Relaxed structures from a DFT study of these cases:
- an O vacancy with added Cl near the interface of amorphous SiO2 on amorphous InGaZnO4
- an O vacancy near the interface of amorphous SiO2 on amorphous InGaZnO4

They can include metastable forms and reference structures, such as a clean host or a free molecule. Learned potentials proposed many of the starting structures, and made any amorphous part.

A periodic cell (ClGa20In20O149Si35Zn20, charge +1), relaxed in HSE06:
245
Lattice="11 0 0 0 11 0 0 0 26.3236" pbc="T T T"
Si 9.347 10.036 0.106
O 7.661 9.91 0.215
O 4.729 3.728 0.339
O 9.8 0.504 0.429
O 6.798 1.856 0.366
Zn 8.903 2.131 0.519
Cl 1.987 2.88 0.628
Zn 0.441 5.749 0.583
O 1.548 7.47 0.564
Ga 6.324 0.137 0.71
In 5.368 5.686 0.826
O 2.344 10.697 0.819
O 9.548 6.048 0.896
O 6.641 7.357 1.079
O 10.001 8.987 1.193
In 8.58 7.529 1.855
Ga 0.832 8.596 2.004
O 9.008 3.176 2.153
O 0.877 4.778 2.331
In 1.926 0.973 2.351
O 6.002 10.748 2.467
O 4.399 5.403 2.691
Zn 4.585 9.368 2.787
Ga 10.583 3.569 2.935
O 2.667 8.422 2.894
Zn 2.705 4.345 2.974
O 0.745 10.207 3.127
O 5.961 2.783 3.201
O 10.856 7.437 3.157
O 0.374 1.959 3.323
Zn 7.826 2.405 3.417
O 3.495 10.905 3.481
O 3.022 2.526 3.571
O 8.091 8.486 3.655
Ga 5.596 4.472 3.815
Zn 3.644 6.975 3.809
Zn 7.373 10.256 3.84
O 7.036 5.58 3.998
In 5.044 1.169 4.09
Zn 0.571 5.903 4.144
O 8.527 0.785 4.245
Ga 2.196 9.784 4.217
O 5.093 8.187 4.33
O 10.252 4.411 4.602
O 2.451 5.658 4.617
In 10.596 0.585 4.69
In 9.846 8.182 4.81
Zn 6.805 7.353 4.902
Ga 2.545 2.115 5.32
O 6.167 10.835 5.296
O 1.686 0.498 5.453
O 4.767 4.511 5.472
In 8.333 4.868 5.494
O 7.239 3.087 5.617
O 2.578 8.941 5.758
O 10.544 9.796 5.758
O 8.609 6.901 5.891
O 4.251 1.812 5.973
O 0.212 6.931 6.036
Zn 5.055 9.285 6.043
Ga 3.132 4.924 6.265
In 7.901 1.21 6.388
O 10.069 1.785 6.361
O 1.845 3.491 6.367
Zn 10.835 3.572 6.425
Ga 1.763 7.606 6.699
Ga 5.626 3.48 6.789
O 6.252 7.92 6.99
O 9.444 4.741 7.342
O 2.922 6.367 7.345
In 1.996 10.484 7.322
Ga 9.973 6.586 7.479
O 8.165 10.484 7.486
Zn 10.029 9.831 7.648
O 4.21 10.11 7.61
Ga 4.503 0.922 7.743
O 6.117 1.799 7.659
O 6.618 4.881 7.67
O 3.986 3.9 7.921
Ga 7.534 8.823 7.946
O 2.733 1.256 8.209
O 9.238 8.101 8.259
O 1.548 8.621 8.264
Zn 10.327 1.625 8.431
Zn 5.734 6.593 8.429
O 8.467 2.204 8.494
Ga 2.371 3.02 8.467
O 0.308 10.966 8.503
Ga 7.944 3.999 8.669
O 0.378 6.146 8.734
O 0.53 3.235 8.77
Ga 6.798 1.463 9.449
In 2.293 6.919 9.438
O 4.333 7.601 9.479
O 6.85 9.093 9.646
O 5.011 0.672 9.717
Ga 10.768 4.69 9.65
In 4.751 9.571 9.806
Zn 4.805 4.05 9.867
O 6.601 3.29 9.955
O 8.943 4.902 9.951
Zn 0.893 9.64 10.072
O 3.097 3 10.262
O 6.299 6.129 10.436
O 3.489 5.532 10.585
O 2.837 10.106 10.781
O 7.641 0.7 10.876
O 10.282 10.349 10.904
In 3.123 1.107 11.032
In 8.331 9.676 10.978
O 1.385 7.97 11.099
Ga 7.933 5.84 11.248
O 0.533 4.981 11.308
Ga 4.785 6.705 11.336
O 9.751 2.487 11.45
Zn 2.348 4.257 11.542
O 8.962 7.293 11.689
Ga 10.572 0.891 11.911
In 7.734 2.623 11.869
O 1.27 1.59 12.014
O 4.766 8.487 12.034
O 5.707 2.502 12.363
In 0.129 6.91 12.366
Zn 10.56 3.834 12.596
O 7.591 4.62 12.584
In 2.702 8.909 12.758
O 7.587 9.489 12.896
O 3.601 1.133 13.086
O 4.58 5.707 13.066
O 2.206 6.86 13.385
O 9.926 0.039 13.475
O 2.467 4.175 13.469
Ga 5.766 9.189 13.533
Si 5.113 1.537 13.552
O 10.218 5.492 13.619
Zn 8.518 7.886 13.574
O 5.929 0.136 13.668
O 10.414 8.38 13.724
O 1.372 10.127 13.761
Zn 7.903 0.188 13.912
In 5.964 4.219 13.912
Si 3.134 5.625 13.896
In 1.914 2.069 14.024
O 8.237 2.105 14.043
O 10.87 2.7 14.135
Si 10.849 9.868 14.183
O 6.63 7.724 14.394
O 4.095 9.222 14.499
O 5.116 2.539 14.789
Si 9.494 2.563 14.988
Si 9.777 5.465 15.173
O 8.663 6.648 15.391
O 6.385 5.282 15.544
O 3.465 5.657 15.472
O 9.131 4.04 15.554
Si 7.014 6.717 15.619
O 10.404 10.018 15.751
O 2.085 1.994 15.994
O 0.081 5.744 16.061
Si 4.081 9.687 16.07
O 9.775 1.56 16.215
O 5.414 10.577 16.275
O 7.925 10.816 16.397
O 2.776 10.511 16.499
Si 9.535 0.029 16.66
Si 3.618 5.138 17.004
O 6.689 7.401 17.039
O 4.379 3.741 17.057
O 4.252 8.436 17.054
Si 6.542 0.2 17.22
Si 2.48 0.982 17.15
O 6.316 1.791 17.375
O 2.111 5.02 17.599
Si 0.609 5.608 17.568
Si 4.965 2.53 17.92
Si 5.294 7.504 17.856
O 3.801 1.414 18
O 4.493 6.115 17.958
O 1.294 0.867 18.241
O 0.597 7.117 18.169
O 9.898 10.816 18.205
O 10.604 4.657 18.41
O 6.565 10.539 18.693
Si 10.924 0.753 19.054
O 10.146 2.159 19.223
O 5.759 8.107 19.291
O 5.364 3.103 19.387
O 2.627 8.276 19.485
Si 1.205 7.509 19.598
Si 10.37 3.681 19.671
Si 5.937 9.627 19.862
O 4.424 10.049 20.278
O 1.464 6.136 20.386
O 0.212 8.474 20.43
O 0.222 0.109 20.499
O 3.15 4.029 20.46
O 0.668 3.665 20.618
Si 4.737 3.873 20.639
O 9.12 4.212 20.575
O 5.293 5.39 20.802
Si 3.369 8.937 20.768
Si 1.807 4.705 21.003
O 6.801 9.744 21.21
Si 0.634 9.78 21.305
O 4.075 7.735 21.615
O 2.223 9.684 21.631
O 5.024 3.03 21.986
Si 5.048 6.492 21.954
Si 8.827 4.006 22.146
O 6.515 7.025 22.318
O 7.61 2.988 22.354
O 1.888 4.973 22.593
O 10.896 9.779 22.724
Si 6.824 10.339 22.733
O 6.134 0.802 22.762
O 8.957 8.017 22.833
Si 6.202 2.398 22.883
O 10.17 3.5 22.874
O 8.497 5.402 22.951
O 8.4 10.584 23.069
O 4.391 5.707 23.237
Si 7.858 6.895 23.159
Si 9.49 9.45 23.402
Si 2.952 5.184 23.766
O 6.174 9.351 23.811
O 0.807 2.332 24.448
O 5.974 2.839 24.418
Si 10.604 3.44 24.424
O 3.087 3.679 24.419
O 2.41 6.338 24.776
O 7.57 6.892 24.763
O 3.071 0.928 24.928
Si 2.333 2.362 24.934
O 9.723 9.388 24.994
O 10.963 4.881 25.116
O 9.227 3.113 25.23
O 2.807 9.114 25.15
In 8.753 5.248 25.533
In 6.218 8.419 25.607
Si 2.759 7.591 25.759
Si 3.256 10.538 25.842
Si 6.076 3.181 25.988
O 4.307 7.304 26.23
O 4.859 10.34 26.213
O 7.006 4.498 26.289

A periodic cell (ClGa20In20O149Si35Zn20, charge +1), relaxed in HSE06:
245
Lattice="11 0 0 0 11 0 0 0 26.3236" pbc="T T T"
O 7.621 10.017 0.134
Si 9.282 10.005 0.108
O 6.71 1.845 0.306
O 4.691 3.792 0.295
O 9.839 0.49 0.542
Zn 8.731 2.151 0.55
Zn 0.443 5.663 0.591
O 1.591 7.343 0.562
Ga 6.198 0.139 0.692
O 2.013 10.392 0.664
Cl 2.203 2.526 0.762
In 5.406 5.692 0.879
O 9.553 6.005 0.915
O 6.68 7.374 1.083
O 9.928 8.969 1.169
In 0.677 0.595 1.62
In 8.61 7.475 1.922
Ga 0.968 8.438 2.039
O 8.991 3.152 2.163
O 0.897 4.71 2.292
O 6.074 10.784 2.455
O 4.418 5.458 2.709
Ga 10.582 3.555 2.928
O 2.672 8.436 2.905
Zn 4.665 9.418 2.859
Zn 2.719 4.367 2.969
O 10.834 7.364 3.125
O 0.623 10.081 3.1
O 0.301 1.873 3.187
O 6.002 2.85 3.172
O 3.587 10.903 3.447
Zn 7.83 2.443 3.513
O 3.205 2.722 3.726
O 8.12 8.522 3.672
Ga 5.594 4.508 3.84
Zn 3.657 7.023 3.84
Zn 7.395 10.305 3.849
In 4.97 1.278 4.031
O 7.066 5.606 3.997
Ga 2.208 9.974 4.127
Zn 0.566 5.877 4.189
O 8.57 0.809 4.27
O 5.129 8.202 4.353
O 10.274 4.377 4.599
O 2.451 5.706 4.62
In 10.616 0.66 4.782
In 9.899 8.233 4.789
Zn 6.841 7.376 4.933
Ga 2.582 2.186 5.323
O 6.175 10.93 5.271
O 1.691 0.578 5.421
O 4.815 4.61 5.513
In 8.344 4.89 5.513
O 7.254 3.104 5.61
O 2.526 9.048 5.681
O 10.554 9.839 5.78
O 8.662 6.927 5.876
O 4.282 1.864 6.028
O 0.241 6.969 6.02
Zn 5.095 9.362 6.016
Ga 3.147 4.969 6.26
In 7.869 1.213 6.396
O 10.061 1.839 6.406
O 1.86 3.537 6.413
Zn 10.858 3.608 6.501
Ga 1.804 7.677 6.639
Ga 5.612 3.489 6.797
O 6.275 7.947 6.978
O 9.46 4.777 7.346
O 2.948 6.434 7.313
In 2.004 10.522 7.289
Ga 10.002 6.622 7.465
O 8.172 10.502 7.502
O 4.224 10.132 7.593
Ga 4.515 0.945 7.75
O 6.138 1.821 7.687
O 6.639 4.89 7.669
Zn 10.039 9.851 7.669
O 3.998 3.944 7.94
Ga 7.548 8.836 7.952
O 2.74 1.273 8.226
O 1.565 8.653 8.232
O 9.254 8.12 8.267
Zn 5.738 6.605 8.406
Zn 10.326 1.641 8.471
O 8.475 2.222 8.528
Ga 2.381 3.046 8.462
O 0.326 10.994 8.498
Ga 7.941 4.01 8.688
O 0.393 6.162 8.725
O 0.533 3.257 8.78
In 2.3 6.95 9.403
Ga 6.808 1.475 9.47
O 4.346 7.615 9.464
O 6.855 9.099 9.648
O 5.019 0.682 9.723
Ga 10.769 4.717 9.65
In 4.756 9.584 9.791
Zn 4.811 4.076 9.872
O 6.603 3.305 9.975
O 8.945 4.92 9.959
Zn 0.909 9.659 10.054
O 3.104 3.021 10.264
O 6.293 6.13 10.433
O 3.476 5.561 10.576
O 2.843 10.116 10.771
O 7.647 0.705 10.899
O 10.285 10.358 10.883
In 3.123 1.12 11.012
In 8.338 9.672 10.977
O 1.385 7.984 11.085
O 0.528 4.995 11.311
Ga 7.925 5.851 11.251
Ga 4.779 6.718 11.326
O 9.755 2.499 11.452
Zn 2.347 4.28 11.533
O 8.959 7.304 11.686
Ga 10.57 0.897 11.898
In 7.74 2.643 11.876
O 1.27 1.593 12.002
O 4.761 8.492 12.033
O 5.714 2.504 12.371
In 0.131 6.918 12.356
Zn 10.57 3.84 12.601
O 7.586 4.637 12.594
In 2.699 8.916 12.742
O 7.581 9.486 12.89
O 3.601 1.133 13.071
O 4.57 5.71 13.062
O 2.198 6.868 13.381
O 9.925 0.039 13.458
Si 5.109 1.535 13.55
O 2.456 4.181 13.462
Ga 5.76 9.187 13.534
O 10.219 5.498 13.621
Zn 8.516 7.887 13.574
O 5.921 0.132 13.675
O 10.412 8.381 13.715
O 1.371 10.131 13.754
Zn 7.899 0.194 13.862
In 5.948 4.221 13.909
Si 3.124 5.631 13.89
In 1.915 2.068 14.008
O 8.235 2.101 14.041
O 10.867 2.694 14.139
Si 10.847 9.87 14.17
O 6.63 7.722 14.391
O 4.09 9.211 14.502
O 5.101 2.537 14.787
Si 9.49 2.555 14.989
Si 9.771 5.459 15.173
O 8.658 6.643 15.396
O 6.375 5.28 15.543
O 3.451 5.661 15.469
O 9.126 4.033 15.552
Si 7.008 6.714 15.617
O 10.398 10.016 15.737
O 2.093 1.992 15.977
O 0.07 5.73 16.072
Si 4.072 9.674 16.073
O 9.758 1.548 16.218
O 5.41 10.553 16.286
O 7.92 10.784 16.433
O 2.769 10.505 16.499
Si 9.529 0.013 16.659
O 4.377 3.734 17.036
Si 3.613 5.13 16.994
O 6.676 7.401 17.035
Si 2.481 0.983 17.136
O 4.23 8.426 17.067
Si 6.535 0.18 17.231
O 6.318 1.775 17.362
O 2.11 5.004 17.6
Si 0.602 5.573 17.573
Si 4.968 2.523 17.894
Si 5.282 7.492 17.854
O 3.802 1.411 17.989
O 4.49 6.098 17.956
O 1.293 0.888 18.227
O 0.574 7.068 18.204
O 9.918 10.784 18.198
O 10.613 4.602 18.413
O 6.525 10.539 18.718
Si 10.931 0.731 19.044
O 10.119 2.116 19.237
O 5.749 8.087 19.294
O 5.375 3.106 19.356
O 2.611 8.18 19.535
Si 1.169 7.453 19.639
Si 10.38 3.633 19.677
Si 5.902 9.606 19.872
O 4.382 9.995 20.295
O 3.163 4.067 20.411
O 0.184 8.452 20.441
O 0.26 0.085 20.482
O 1.372 6.09 20.465
O 0.691 3.581 20.611
Si 4.743 3.87 20.604
O 9.156 4.192 20.603
O 5.332 5.37 20.808
Si 3.353 8.865 20.804
Si 1.8 4.65 21.008
O 6.749 9.723 21.234
Si 0.63 9.756 21.301
O 4.073 7.677 21.663
O 2.206 9.616 21.663
O 5.001 3.001 21.943
Si 5.051 6.434 21.986
Si 8.84 3.975 22.165
O 7.593 2.988 22.346
O 6.507 6.987 22.378
O 1.903 4.84 22.607
O 10.87 9.798 22.709
Si 6.781 10.335 22.747
O 6.105 0.804 22.786
Si 6.176 2.403 22.862
O 10.161 3.421 22.911
O 8.949 8.016 22.863
O 8.533 5.381 22.972
O 8.363 10.583 23.053
O 4.393 5.595 23.24
Si 7.873 6.868 23.182
Si 9.469 9.47 23.386
Si 2.97 5.035 23.779
O 6.136 9.367 23.85
O 5.938 2.892 24.382
O 3.056 3.523 24.435
Si 10.563 3.364 24.47
O 0.744 2.244 24.606
O 2.427 6.166 24.809
O 7.593 6.877 24.786
O 2.963 0.76 24.902
Si 2.3 2.232 24.999
O 9.733 9.49 24.979
O 10.922 4.81 25.141
O 2.82 8.944 25.056
O 9.178 3.037 25.253
In 8.749 5.226 25.555
In 6.205 8.384 25.613
Si 2.785 7.454 25.735
Si 3.119 10.372 25.814
Si 6.023 3.208 25.956
O 4.345 7.232 26.192
O 7.009 4.47 26.31
O 4.699 10.277 26.317
